Relaxed structures from a DFT study of these cases:
- a 2-atom Cu cluster on Cu(111)
- a single Cu adatom on Cu(111)
- a 3-atom Cu cluster on Cu(111)
- a 4-atom Cu cluster on Cu(111)
- a 5-atom Cu cluster on Cu(111)
- a 6-atom Cu cluster on Cu(111)

They can include metastable forms and reference structures, such as a clean host or a free molecule. Learned potentials proposed many of the starting structures, and made any amorphous part.

A slab (Cu67), relaxed in RPBE with the first 32 atoms held:
67
Lattice="10.3891 0 0 5.1946 8.9972 0 0 0 25.4805" pbc="T T F"
Cu 1.299 0.75 2.063
Cu 3.896 0.75 2.063
Cu 6.493 0.75 2.063
Cu 9.091 0.75 2.063
Cu 2.598 2.999 2.063
Cu 5.194 2.999 2.063
Cu 7.792 2.999 2.063
Cu 10.389 2.999 2.063
Cu 3.896 5.249 2.063
Cu 6.493 5.249 2.063
Cu 9.091 5.249 2.063
Cu 11.688 5.249 2.063
Cu 5.194 7.498 2.063
Cu 7.792 7.498 2.063
Cu 10.389 7.498 2.063
Cu 12.987 7.498 2.063
Cu 2.598 1.5 4.184
Cu 5.194 1.5 4.184
Cu 7.792 1.5 4.184
Cu 10.389 1.5 4.184
Cu 3.896 3.749 4.184
Cu 6.493 3.749 4.184
Cu 9.091 3.749 4.184
Cu 11.688 3.749 4.184
Cu 5.194 5.998 4.184
Cu 7.792 5.998 4.184
Cu 10.389 5.998 4.184
Cu 12.987 5.998 4.184
Cu 6.493 8.248 4.184
Cu 9.091 8.248 4.184
Cu 11.688 8.248 4.184
Cu 14.286 8.248 4.184
Cu 0.013 0.009 6.267
Cu 2.607 0.005 6.289
Cu 5.213 0.005 6.289
Cu 7.806 0.009 6.266
Cu 1.314 2.256 6.282
Cu 3.91 2.262 6.289
Cu 6.506 2.256 6.282
Cu 9.105 2.258 6.266
Cu 2.609 4.505 6.267
Cu 5.21 4.505 6.267
Cu 7.807 4.505 6.266
Cu 10.401 4.505 6.266
Cu 3.909 6.755 6.261
Cu 6.508 6.754 6.267
Cu 9.104 6.757 6.282
Cu 11.7 6.753 6.267
Cu 3.91 5.201 8.338
Cu 5.255 7.532 8.339
Cu 12.953 7.532 8.338
Cu 1.31 0.767 8.391
Cu 3.91 0.757 8.368
Cu 6.51 0.767 8.391
Cu 9.104 0.793 8.365
Cu 2.602 3.003 8.391
Cu 5.219 3.004 8.392
Cu 7.811 3.01 8.366
Cu 10.398 3.01 8.366
Cu 6.538 5.238 8.365
Cu 9.104 5.249 8.366
Cu 11.67 5.238 8.365
Cu 7.813 7.498 8.39
Cu 10.396 7.498 8.391
Cu 5.168 6.028 10.29
Cu 13.039 6.028 10.29
Cu 14.298 8.209 10.29

A slab (Cu67), relaxed in PBEsol with the first 32 atoms held:
67
Lattice="10.08 0 0 5.04 8.7295 0 0 0 24.7222" pbc="T T F"
Cu 1.26 0.728 2.002
Cu 3.78 0.728 2.002
Cu 6.3 0.728 2.002
Cu 8.82 0.728 2.002
Cu 2.52 2.91 2.002
Cu 5.04 2.91 2.002
Cu 7.56 2.91 2.002
Cu 10.08 2.91 2.002
Cu 3.78 5.093 2.002
Cu 6.3 5.093 2.002
Cu 8.82 5.093 2.002
Cu 11.34 5.093 2.002
Cu 5.04 7.275 2.002
Cu 7.56 7.275 2.002
Cu 10.08 7.275 2.002
Cu 12.6 7.275 2.002
Cu 2.52 1.455 4.06
Cu 5.04 1.455 4.06
Cu 7.56 1.455 4.06
Cu 10.08 1.455 4.06
Cu 3.78 3.637 4.06
Cu 6.3 3.637 4.06
Cu 8.82 3.637 4.06
Cu 11.34 3.637 4.06
Cu 5.04 5.819 4.06
Cu 7.56 5.819 4.06
Cu 10.08 5.819 4.06
Cu 12.6 5.819 4.06
Cu 6.3 8.002 4.06
Cu 8.82 8.002 4.06
Cu 11.34 8.002 4.06
Cu 13.861 8.002 4.06
Cu 0.013 0.009 6.086
Cu 2.529 0.005 6.107
Cu 5.058 0.005 6.107
Cu 7.574 0.009 6.085
Cu 1.275 2.189 6.101
Cu 3.794 2.195 6.108
Cu 6.312 2.189 6.1
Cu 8.834 2.191 6.085
Cu 2.531 4.371 6.086
Cu 5.055 4.371 6.086
Cu 7.575 4.371 6.085
Cu 10.091 4.37 6.085
Cu 3.792 6.554 6.08
Cu 6.314 6.553 6.086
Cu 8.834 6.556 6.101
Cu 11.352 6.553 6.086
Cu 1.271 0.744 8.148
Cu 3.794 0.735 8.126
Cu 6.316 0.745 8.148
Cu 8.834 0.769 8.123
Cu 2.524 2.914 8.148
Cu 5.064 2.914 8.149
Cu 7.579 2.92 8.124
Cu 10.088 2.92 8.124
Cu 3.794 5.047 8.097
Cu 6.344 5.082 8.123
Cu 8.834 5.093 8.123
Cu 11.323 5.082 8.122
Cu 5.099 7.308 8.097
Cu 7.581 7.275 8.148
Cu 10.086 7.275 8.148
Cu 12.568 7.308 8.097
Cu 5.014 5.848 9.991
Cu 12.651 5.849 9.99
Cu 13.872 7.965 9.991

A slab (Cu67), relaxed in RPBE with the first 32 atoms held:
67
Lattice="10.3891 0 0 5.1946 8.9972 0 0 0 25.4805" pbc="T T F"
Cu 1.299 0.75 2.063
Cu 3.896 0.75 2.063
Cu 6.493 0.75 2.063
Cu 9.091 0.75 2.063
Cu 2.598 2.999 2.063
Cu 5.194 2.999 2.063
Cu 7.792 2.999 2.063
Cu 10.389 2.999 2.063
Cu 3.896 5.249 2.063
Cu 6.493 5.249 2.063
Cu 9.091 5.249 2.063
Cu 11.688 5.249 2.063
Cu 5.194 7.498 2.063
Cu 7.792 7.498 2.063
Cu 10.389 7.498 2.063
Cu 12.987 7.498 2.063
Cu 2.598 1.5 4.184
Cu 5.194 1.5 4.184
Cu 7.792 1.5 4.184
Cu 10.389 1.5 4.184
Cu 3.896 3.749 4.184
Cu 6.493 3.749 4.184
Cu 9.091 3.749 4.184
Cu 11.688 3.749 4.184
Cu 5.194 5.998 4.184
Cu 7.792 5.998 4.184
Cu 10.389 5.998 4.184
Cu 12.987 5.998 4.184
Cu 6.493 8.248 4.184
Cu 9.091 8.248 4.184
Cu 11.688 8.248 4.184
Cu 14.286 8.248 4.184
Cu 0.002 0 6.266
Cu 2.595 0.003 6.272
Cu 5.197 0.003 6.273
Cu 7.79 0 6.266
Cu 1.3 2.248 6.27
Cu 6.492 2.248 6.27
Cu 3.896 2.251 6.29
Cu 9.09 2.252 6.262
Cu 2.597 4.493 6.282
Cu 5.195 4.493 6.282
Cu 7.791 4.492 6.277
Cu 10.39 4.492 6.277
Cu 6.492 6.748 6.274
Cu 11.689 6.748 6.274
Cu 9.09 6.75 6.265
Cu 14.285 6.751 6.284
Cu 9.091 0.721 8.335
Cu 1.318 0.747 8.385
Cu 3.896 0.743 8.364
Cu 6.474 0.747 8.385
Cu 2.592 2.994 8.393
Cu 5.2 2.994 8.393
Cu 7.78 3.014 8.376
Cu 10.401 3.014 8.376
Cu 3.896 5.245 8.369
Cu 6.491 5.255 8.365
Cu 9.091 5.258 8.351
Cu 11.69 5.255 8.365
Cu 5.204 7.497 8.375
Cu 7.797 7.495 8.361
Cu 10.384 7.495 8.361
Cu 12.977 7.497 8.375
Cu 7.848 1.477 10.342
Cu 10.335 1.477 10.342
Cu 9.091 1.562 12.38

A slab (Cu67), relaxed in PBEsol with the first 32 atoms held:
67
Lattice="10.08 0 0 5.04 8.7295 0 0 0 24.7222" pbc="T T F"
Cu 1.26 0.728 2.002
Cu 3.78 0.728 2.002
Cu 6.3 0.728 2.002
Cu 8.82 0.728 2.002
Cu 2.52 2.91 2.002
Cu 5.04 2.91 2.002
Cu 7.56 2.91 2.002
Cu 10.08 2.91 2.002
Cu 3.78 5.093 2.002
Cu 6.3 5.093 2.002
Cu 8.82 5.093 2.002
Cu 11.34 5.093 2.002
Cu 5.04 7.275 2.002
Cu 7.56 7.275 2.002
Cu 10.08 7.275 2.002
Cu 12.6 7.275 2.002
Cu 2.52 1.455 4.06
Cu 5.04 1.455 4.06
Cu 7.56 1.455 4.06
Cu 10.08 1.455 4.06
Cu 3.78 3.637 4.06
Cu 6.3 3.637 4.06
Cu 8.82 3.637 4.06
Cu 11.34 3.637 4.06
Cu 5.04 5.819 4.06
Cu 7.56 5.819 4.06
Cu 10.08 5.819 4.06
Cu 12.6 5.819 4.06
Cu 6.3 8.002 4.06
Cu 8.82 8.002 4.06
Cu 11.34 8.002 4.06
Cu 13.861 8.002 4.06
Cu 2.523 0.001 6.087
Cu 5.038 0.001 6.087
Cu 1.263 2.183 6.087
Cu 3.781 2.185 6.109
Cu 6.299 2.183 6.087
Cu 8.821 2.186 6.078
Cu 2.521 4.36 6.102
Cu 5.041 4.361 6.102
Cu 7.56 4.364 6.094
Cu 10.082 4.364 6.094
Cu 6.3 6.548 6.095
Cu 11.342 6.548 6.095
Cu 8.821 6.55 6.086
Cu 13.861 6.55 6.105
Cu 5.045 8.727 6.079
Cu 12.596 8.727 6.078
Cu 1.287 0.72 8.123
Cu 3.781 0.722 8.128
Cu 6.275 0.72 8.123
Cu 8.821 0.695 8.071
Cu 7.551 2.932 8.122
Cu 10.09 2.932 8.122
Cu 3.781 5.089 8.13
Cu 6.298 5.1 8.128
Cu 8.821 5.103 8.116
Cu 11.344 5.1 8.128
Cu 5.05 7.276 8.139
Cu 7.566 7.273 8.123
Cu 10.076 7.273 8.123
Cu 12.592 7.276 8.139
Cu 2.514 2.904 8.157
Cu 5.048 2.904 8.156
Cu 7.606 1.429 10.002
Cu 10.039 1.43 10.002
Cu 8.822 1.604 11.96

A slab (Cu68), relaxed in r2SCAN+rVV10 with the first 32 atoms held:
68
Lattice="10.0709 0 0 5.0354 8.7217 0 0 0 24.7" pbc="T T F"
Cu 1.259 0.727 2
Cu 3.777 0.727 2
Cu 6.294 0.727 2
Cu 8.812 0.727 2
Cu 2.518 2.907 2
Cu 5.035 2.907 2
Cu 7.553 2.907 2
Cu 10.071 2.907 2
Cu 3.777 5.088 2
Cu 6.294 5.088 2
Cu 8.812 5.088 2
Cu 11.33 5.088 2
Cu 5.035 7.268 2
Cu 7.553 7.268 2
Cu 10.071 7.268 2
Cu 12.589 7.268 2
Cu 2.518 1.454 4.056
Cu 5.035 1.454 4.056
Cu 7.553 1.454 4.056
Cu 10.071 1.454 4.056
Cu 3.777 3.634 4.056
Cu 6.294 3.634 4.056
Cu 8.812 3.634 4.056
Cu 11.33 3.634 4.056
Cu 5.035 5.814 4.056
Cu 7.553 5.814 4.056
Cu 10.071 5.814 4.056
Cu 12.589 5.814 4.056
Cu 6.294 7.995 4.056
Cu 8.812 7.995 4.056
Cu 11.33 7.995 4.056
Cu 13.848 7.995 4.056
Cu 0.014 0.005 6.081
Cu 2.532 0.006 6.078
Cu 5.049 0.01 6.095
Cu 7.561 0.005 6.077
Cu 1.269 2.188 6.089
Cu 3.787 2.186 6.111
Cu 6.31 2.185 6.095
Cu 8.824 2.192 6.077
Cu 2.532 4.367 6.099
Cu 5.049 4.371 6.111
Cu 7.564 4.365 6.094
Cu 10.082 4.368 6.086
Cu 3.787 6.55 6.089
Cu 6.309 6.547 6.078
Cu 11.341 6.55 6.086
Cu 8.822 6.55 6.081
Cu 3.789 0.726 8.144
Cu 6.276 0.726 8.139
Cu 8.81 0.743 8.063
Cu 1.322 0.76 8.103
Cu 2.528 2.925 8.146
Cu 5.054 2.912 8.146
Cu 7.558 2.946 8.14
Cu 10.084 2.951 8.134
Cu 3.78 5.093 8.146
Cu 6.314 5.1 8.145
Cu 8.828 5.105 8.114
Cu 11.337 5.098 8.121
Cu 5.051 7.219 8.103
Cu 7.587 7.263 8.122
Cu 10.077 7.269 8.114
Cu 12.57 7.257 8.134
Cu 7.63 1.425 10.014
Cu 10.074 1.413 10.025
Cu 6.27 8.022 9.999
Cu 13.896 8.034 10.025

A slab (Cu68), relaxed in r2SCAN+rVV10 with the first 32 atoms held:
68
Lattice="10.0709 0 0 5.0354 8.7217 0 0 0 24.7" pbc="T T F"
Cu 1.259 0.727 2
Cu 3.777 0.727 2
Cu 6.294 0.727 2
Cu 8.812 0.727 2
Cu 2.518 2.907 2
Cu 5.035 2.907 2
Cu 7.553 2.907 2
Cu 10.071 2.907 2
Cu 3.777 5.088 2
Cu 6.294 5.088 2
Cu 8.812 5.088 2
Cu 11.33 5.088 2
Cu 5.035 7.268 2
Cu 7.553 7.268 2
Cu 10.071 7.268 2
Cu 12.589 7.268 2
Cu 2.518 1.454 4.056
Cu 5.035 1.454 4.056
Cu 7.553 1.454 4.056
Cu 10.071 1.454 4.056
Cu 3.777 3.634 4.056
Cu 6.294 3.634 4.056
Cu 8.812 3.634 4.056
Cu 11.33 3.634 4.056
Cu 5.035 5.814 4.056
Cu 7.553 5.814 4.056
Cu 10.071 5.814 4.056
Cu 12.589 5.814 4.056
Cu 6.294 7.995 4.056
Cu 8.812 7.995 4.056
Cu 11.33 7.995 4.056
Cu 13.848 7.995 4.056
Cu 0.012 0.004 6.097
Cu 2.531 0.004 6.097
Cu 5.048 0.011 6.092
Cu 7.566 0.011 6.091
Cu 1.272 2.185 6.106
Cu 3.784 2.183 6.084
Cu 6.307 2.19 6.08
Cu 8.83 2.183 6.083
Cu 2.533 4.366 6.091
Cu 5.047 4.364 6.086
Cu 7.566 4.364 6.086
Cu 10.081 4.365 6.091
Cu 3.795 6.546 6.092
Cu 8.819 6.546 6.091
Cu 11.343 6.545 6.093
Cu 6.306 6.554 6.069
Cu 1.272 0.727 8.143
Cu 3.792 0.727 8.138
Cu 6.308 0.705 8.132
Cu 8.824 0.727 8.139
Cu 2.524 2.916 8.142
Cu 5.002 2.88 8.107
Cu 7.612 2.88 8.107
Cu 10.091 2.916 8.142
Cu 3.76 5.106 8.141
Cu 6.308 5.11 8.067
Cu 8.855 5.106 8.141
Cu 11.343 5.095 8.121
Cu 5.031 7.295 8.141
Cu 7.585 7.295 8.14
Cu 10.09 7.273 8.115
Cu 12.597 7.273 8.116
Cu 6.307 2.23 10.011
Cu 5.096 4.349 10.035
Cu 7.52 4.347 10.036
Cu 6.309 6.47 10.024

A slab (Cu68), relaxed in r2SCAN+rVV10 with the first 32 atoms held:
68
Lattice="10.0709 0 0 5.0354 8.7217 0 0 0 24.7" pbc="T T F"
Cu 1.259 0.727 2
Cu 3.777 0.727 2
Cu 6.294 0.727 2
Cu 8.812 0.727 2
Cu 2.518 2.907 2
Cu 5.035 2.907 2
Cu 7.553 2.907 2
Cu 10.071 2.907 2
Cu 3.777 5.088 2
Cu 6.294 5.088 2
Cu 8.812 5.088 2
Cu 11.33 5.088 2
Cu 5.035 7.268 2
Cu 7.553 7.268 2
Cu 10.071 7.268 2
Cu 12.589 7.268 2
Cu 2.518 1.454 4.056
Cu 5.035 1.454 4.056
Cu 7.553 1.454 4.056
Cu 10.071 1.454 4.056
Cu 3.777 3.634 4.056
Cu 6.294 3.634 4.056
Cu 8.812 3.634 4.056
Cu 11.33 3.634 4.056
Cu 5.035 5.814 4.056
Cu 7.553 5.814 4.056
Cu 10.071 5.814 4.056
Cu 12.589 5.814 4.056
Cu 6.294 7.995 4.056
Cu 8.812 7.995 4.056
Cu 11.33 7.995 4.056
Cu 13.848 7.995 4.056
Cu 5.035 0.006 6.075
Cu 7.554 0.006 6.075
Cu 3.776 2.18 6.101
Cu 6.295 2.181 6.086
Cu 8.813 2.18 6.101
Cu 11.33 2.187 6.104
Cu 2.523 4.358 6.075
Cu 5.036 4.361 6.086
Cu 7.553 4.361 6.086
Cu 10.067 4.358 6.075
Cu 3.782 6.539 6.075
Cu 6.295 6.543 6.101
Cu 8.807 6.539 6.075
Cu 11.33 6.541 6.069
Cu 7.559 8.719 6.104
Cu 15.101 8.719 6.104
Cu 1.259 0.727 8.123
Cu 3.783 0.733 8.145
Cu 8.806 0.733 8.146
Cu 6.295 0.752 8.127
Cu 2.527 2.91 8.146
Cu 5.04 2.91 8.123
Cu 7.549 2.91 8.123
Cu 10.063 2.91 8.145
Cu 11.33 5.042 8.076
Cu 3.799 5.075 8.127
Cu 6.295 5.083 8.123
Cu 8.791 5.075 8.126
Cu 5.038 7.26 8.146
Cu 7.551 7.26 8.145
Cu 10.032 7.291 8.077
Cu 12.628 7.291 8.076
Cu 10.101 5.831 10.008
Cu 12.561 5.832 10.008
Cu 11.331 7.961 10.008
Cu 11.331 6.541 11.895

A slab (Cu68), relaxed in r2SCAN+rVV10 with the first 32 atoms held:
68
Lattice="10.0709 0 0 5.0354 8.7217 0 0 0 24.7" pbc="T T F"
Cu 1.259 0.727 2
Cu 3.777 0.727 2
Cu 6.294 0.727 2
Cu 8.812 0.727 2
Cu 2.518 2.907 2
Cu 5.035 2.907 2
Cu 7.553 2.907 2
Cu 10.071 2.907 2
Cu 3.777 5.088 2
Cu 6.294 5.088 2
Cu 8.812 5.088 2
Cu 11.33 5.088 2
Cu 5.035 7.268 2
Cu 7.553 7.268 2
Cu 10.071 7.268 2
Cu 12.589 7.268 2
Cu 2.518 1.454 4.056
Cu 5.035 1.454 4.056
Cu 7.553 1.454 4.056
Cu 10.071 1.454 4.056
Cu 3.777 3.634 4.056
Cu 6.294 3.634 4.056
Cu 8.812 3.634 4.056
Cu 11.33 3.634 4.056
Cu 5.035 5.814 4.056
Cu 7.553 5.814 4.056
Cu 10.071 5.814 4.056
Cu 12.589 5.814 4.056
Cu 6.294 7.995 4.056
Cu 8.812 7.995 4.056
Cu 11.33 7.995 4.056
Cu 13.848 7.995 4.056
Cu 2.515 0 6.087
Cu 5.035 0 6.081
Cu 7.555 0 6.087
Cu 1.264 2.177 6.069
Cu 3.776 2.182 6.087
Cu 6.295 2.182 6.087
Cu 8.807 2.177 6.069
Cu 2.519 4.362 6.086
Cu 5.035 4.364 6.11
Cu 7.551 4.362 6.086
Cu 10.071 4.367 6.069
Cu 3.779 6.54 6.11
Cu 6.292 6.54 6.109
Cu 8.811 6.54 6.087
Cu 11.331 6.54 6.087
Cu 5.035 8.72 6.086
Cu 10.071 2.908 8.044
Cu 1.278 0.707 8.127
Cu 3.784 0.723 8.114
Cu 6.287 0.723 8.114
Cu 8.792 0.706 8.126
Cu 2.546 2.9 8.126
Cu 5.036 2.903 8.124
Cu 7.526 2.9 8.127
Cu 8.804 5.116 8.125
Cu 11.337 5.115 8.126
Cu 7.557 7.27 8.124
Cu 10.071 7.277 8.114
Cu 12.585 7.27 8.124
Cu 3.768 5.082 8.158
Cu 6.303 5.083 8.157
Cu 5.035 7.278 8.157
Cu 10.069 1.488 10.018
Cu 8.843 3.621 10.018
Cu 11.304 3.617 10.018
Cu 10.072 2.908 11.905

A slab (Cu68), relaxed in RPBE with the first 32 atoms held:
68
Lattice="10.3891 0 0 5.1946 8.9972 0 0 0 25.4805" pbc="T T F"
Cu 1.299 0.75 2.063
Cu 3.896 0.75 2.063
Cu 6.493 0.75 2.063
Cu 9.091 0.75 2.063
Cu 2.598 2.999 2.063
Cu 5.194 2.999 2.063
Cu 7.792 2.999 2.063
Cu 10.389 2.999 2.063
Cu 3.896 5.249 2.063
Cu 6.493 5.249 2.063
Cu 9.091 5.249 2.063
Cu 11.688 5.249 2.063
Cu 5.194 7.498 2.063
Cu 7.792 7.498 2.063
Cu 10.389 7.498 2.063
Cu 12.987 7.498 2.063
Cu 2.598 1.5 4.184
Cu 5.194 1.5 4.184
Cu 7.792 1.5 4.184
Cu 10.389 1.5 4.184
Cu 3.896 3.749 4.184
Cu 6.493 3.749 4.184
Cu 9.091 3.749 4.184
Cu 11.688 3.749 4.184
Cu 5.194 5.998 4.184
Cu 7.792 5.998 4.184
Cu 10.389 5.998 4.184
Cu 12.987 5.998 4.184
Cu 6.493 8.248 4.184
Cu 9.091 8.248 4.184
Cu 11.688 8.248 4.184
Cu 14.286 8.248 4.184
Cu 0.015 0.005 6.267
Cu 2.612 0.006 6.264
Cu 5.209 0.011 6.282
Cu 7.8 0.005 6.263
Cu 1.309 2.257 6.275
Cu 3.906 2.255 6.298
Cu 6.51 2.255 6.281
Cu 9.103 2.261 6.263
Cu 2.612 4.505 6.285
Cu 5.208 4.509 6.298
Cu 7.803 4.503 6.281
Cu 10.401 4.506 6.272
Cu 3.907 6.756 6.275
Cu 6.508 6.754 6.264
Cu 9.1 6.757 6.267
Cu 11.7 6.756 6.272
Cu 9.088 0.767 8.309
Cu 3.908 0.749 8.393
Cu 6.475 0.749 8.388
Cu 1.364 0.784 8.351
Cu 2.608 3.017 8.396
Cu 5.214 3.004 8.396
Cu 7.796 3.039 8.389
Cu 10.403 3.044 8.384
Cu 3.899 5.253 8.396
Cu 6.514 5.261 8.394
Cu 9.107 5.266 8.362
Cu 11.695 5.26 8.369
Cu 5.211 7.447 8.351
Cu 7.827 7.493 8.37
Cu 10.396 7.498 8.362
Cu 12.967 7.486 8.383
Cu 7.871 1.47 10.323
Cu 10.392 1.458 10.334
Cu 6.468 8.276 10.307
Cu 14.335 8.288 10.333

A slab (Cu68), relaxed in PBEsol with the first 32 atoms held:
68
Lattice="10.08 0 0 5.04 8.7295 0 0 0 24.7222" pbc="T T F"
Cu 1.26 0.728 2.002
Cu 3.78 0.728 2.002
Cu 6.3 0.728 2.002
Cu 8.82 0.728 2.002
Cu 2.52 2.91 2.002
Cu 5.04 2.91 2.002
Cu 7.56 2.91 2.002
Cu 10.08 2.91 2.002
Cu 3.78 5.093 2.002
Cu 6.3 5.093 2.002
Cu 8.82 5.093 2.002
Cu 11.34 5.093 2.002
Cu 5.04 7.275 2.002
Cu 7.56 7.275 2.002
Cu 10.08 7.275 2.002
Cu 12.6 7.275 2.002
Cu 2.52 1.455 4.06
Cu 5.04 1.455 4.06
Cu 7.56 1.455 4.06
Cu 10.08 1.455 4.06
Cu 3.78 3.637 4.06
Cu 6.3 3.637 4.06
Cu 8.82 3.637 4.06
Cu 11.34 3.637 4.06
Cu 5.04 5.819 4.06
Cu 7.56 5.819 4.06
Cu 10.08 5.819 4.06
Cu 12.6 5.819 4.06
Cu 6.3 8.002 4.06
Cu 8.82 8.002 4.06
Cu 11.34 8.002 4.06
Cu 13.861 8.002 4.06
Cu 0.014 0.005 6.086
Cu 2.534 0.006 6.083
Cu 5.054 0.01 6.1
Cu 7.568 0.005 6.082
Cu 1.27 2.19 6.094
Cu 3.79 2.188 6.116
Cu 6.316 2.187 6.1
Cu 8.832 2.194 6.082
Cu 2.534 4.371 6.104
Cu 5.053 4.375 6.116
Cu 7.571 4.369 6.099
Cu 10.091 4.372 6.091
Cu 3.79 6.555 6.094
Cu 6.314 6.553 6.083
Cu 8.83 6.556 6.086
Cu 11.352 6.555 6.091
Cu 3.792 0.727 8.15
Cu 6.282 0.727 8.146
Cu 8.818 0.744 8.069
Cu 1.323 0.76 8.11
Cu 7.564 2.949 8.146
Cu 10.093 2.954 8.141
Cu 8.836 5.109 8.12
Cu 11.347 5.103 8.127
Cu 5.056 7.226 8.109
Cu 7.594 7.27 8.128
Cu 10.086 7.275 8.12
Cu 12.582 7.263 8.14
Cu 2.53 2.927 8.153
Cu 5.059 2.914 8.153
Cu 3.783 5.097 8.153
Cu 6.32 5.105 8.151
Cu 7.637 1.426 10.022
Cu 10.083 1.415 10.033
Cu 6.275 8.029 10.007
Cu 13.908 8.041 10.033

A slab (Cu68), relaxed in RPBE with the first 32 atoms held:
68
Lattice="10.3891 0 0 5.1946 8.9972 0 0 0 25.4805" pbc="T T F"
Cu 1.299 0.75 2.063
Cu 3.896 0.75 2.063
Cu 6.493 0.75 2.063
Cu 9.091 0.75 2.063
Cu 2.598 2.999 2.063
Cu 5.194 2.999 2.063
Cu 7.792 2.999 2.063
Cu 10.389 2.999 2.063
Cu 3.896 5.249 2.063
Cu 6.493 5.249 2.063
Cu 9.091 5.249 2.063
Cu 11.688 5.249 2.063
Cu 5.194 7.498 2.063
Cu 7.792 7.498 2.063
Cu 10.389 7.498 2.063
Cu 12.987 7.498 2.063
Cu 2.598 1.5 4.184
Cu 5.194 1.5 4.184
Cu 7.792 1.5 4.184
Cu 10.389 1.5 4.184
Cu 3.896 3.749 4.184
Cu 6.493 3.749 4.184
Cu 9.091 3.749 4.184
Cu 11.688 3.749 4.184
Cu 5.194 5.998 4.184
Cu 7.792 5.998 4.184
Cu 10.389 5.998 4.184
Cu 12.987 5.998 4.184
Cu 6.493 8.248 4.184
Cu 9.091 8.248 4.184
Cu 11.688 8.248 4.184
Cu 14.286 8.248 4.184
Cu 5.195 0.006 6.261
Cu 7.792 0.006 6.261
Cu 3.895 2.249 6.287
Cu 9.092 2.249 6.287
Cu 6.493 2.25 6.272
Cu 11.688 2.256 6.291
Cu 2.603 4.495 6.261
Cu 5.196 4.498 6.272
Cu 7.792 4.498 6.272
Cu 10.385 4.496 6.261
Cu 3.901 6.745 6.261
Cu 6.493 6.749 6.287
Cu 9.086 6.745 6.261
Cu 11.688 6.748 6.254
Cu 7.797 8.994 6.291
Cu 15.579 8.994 6.291
Cu 11.688 5.202 8.324
Cu 10.349 7.521 8.324
Cu 13.027 7.521 8.323
Cu 1.299 0.75 8.372
Cu 3.903 0.757 8.395
Cu 6.494 0.776 8.375
Cu 9.085 0.757 8.395
Cu 2.607 3.002 8.395
Cu 5.2 3.002 8.372
Cu 7.788 3.002 8.371
Cu 10.381 3.002 8.395
Cu 3.919 5.235 8.375
Cu 6.494 5.244 8.371
Cu 9.069 5.236 8.375
Cu 5.197 7.489 8.395
Cu 7.79 7.489 8.394
Cu 10.42 6.015 10.317
Cu 12.958 6.016 10.317
Cu 11.689 8.213 10.317
Cu 11.689 6.748 12.263

A slab (Cu68), relaxed in PBEsol with the first 32 atoms held:
68
Lattice="10.08 0 0 5.04 8.7295 0 0 0 24.7222" pbc="T T F"
Cu 1.26 0.728 2.002
Cu 3.78 0.728 2.002
Cu 6.3 0.728 2.002
Cu 8.82 0.728 2.002
Cu 2.52 2.91 2.002
Cu 5.04 2.91 2.002
Cu 7.56 2.91 2.002
Cu 10.08 2.91 2.002
Cu 3.78 5.093 2.002
Cu 6.3 5.093 2.002
Cu 8.82 5.093 2.002
Cu 11.34 5.093 2.002
Cu 5.04 7.275 2.002
Cu 7.56 7.275 2.002
Cu 10.08 7.275 2.002
Cu 12.6 7.275 2.002
Cu 2.52 1.455 4.06
Cu 5.04 1.455 4.06
Cu 7.56 1.455 4.06
Cu 10.08 1.455 4.06
Cu 3.78 3.637 4.06
Cu 6.3 3.637 4.06
Cu 8.82 3.637 4.06
Cu 11.34 3.637 4.06
Cu 5.04 5.819 4.06
Cu 7.56 5.819 4.06
Cu 10.08 5.819 4.06
Cu 12.6 5.819 4.06
Cu 6.3 8.002 4.06
Cu 8.82 8.002 4.06
Cu 11.34 8.002 4.06
Cu 13.861 8.002 4.06
Cu 5.04 0.006 6.08
Cu 7.561 0.006 6.08
Cu 3.779 2.182 6.106
Cu 6.3 2.183 6.091
Cu 8.821 2.182 6.106
Cu 11.34 2.189 6.109
Cu 2.525 4.362 6.08
Cu 5.041 4.365 6.091
Cu 7.56 4.365 6.091
Cu 10.076 4.362 6.08
Cu 3.785 6.545 6.08
Cu 6.3 6.548 6.105
Cu 8.815 6.545 6.08
Cu 11.34 6.547 6.073
Cu 7.565 8.727 6.109
Cu 15.115 8.727 6.109
Cu 1.26 0.728 8.13
Cu 6.3 0.753 8.133
Cu 5.045 2.913 8.129
Cu 7.556 2.913 8.129
Cu 11.341 5.047 8.083
Cu 3.803 5.08 8.133
Cu 6.301 5.088 8.129
Cu 8.799 5.08 8.133
Cu 10.041 7.298 8.083
Cu 12.64 7.298 8.082
Cu 3.787 0.734 8.151
Cu 8.814 0.734 8.152
Cu 2.529 2.912 8.152
Cu 10.072 2.912 8.151
Cu 5.043 7.266 8.152
Cu 7.558 7.267 8.151
Cu 10.11 5.836 10.016
Cu 12.572 5.837 10.016
Cu 11.341 7.969 10.016
Cu 11.341 6.547 11.905
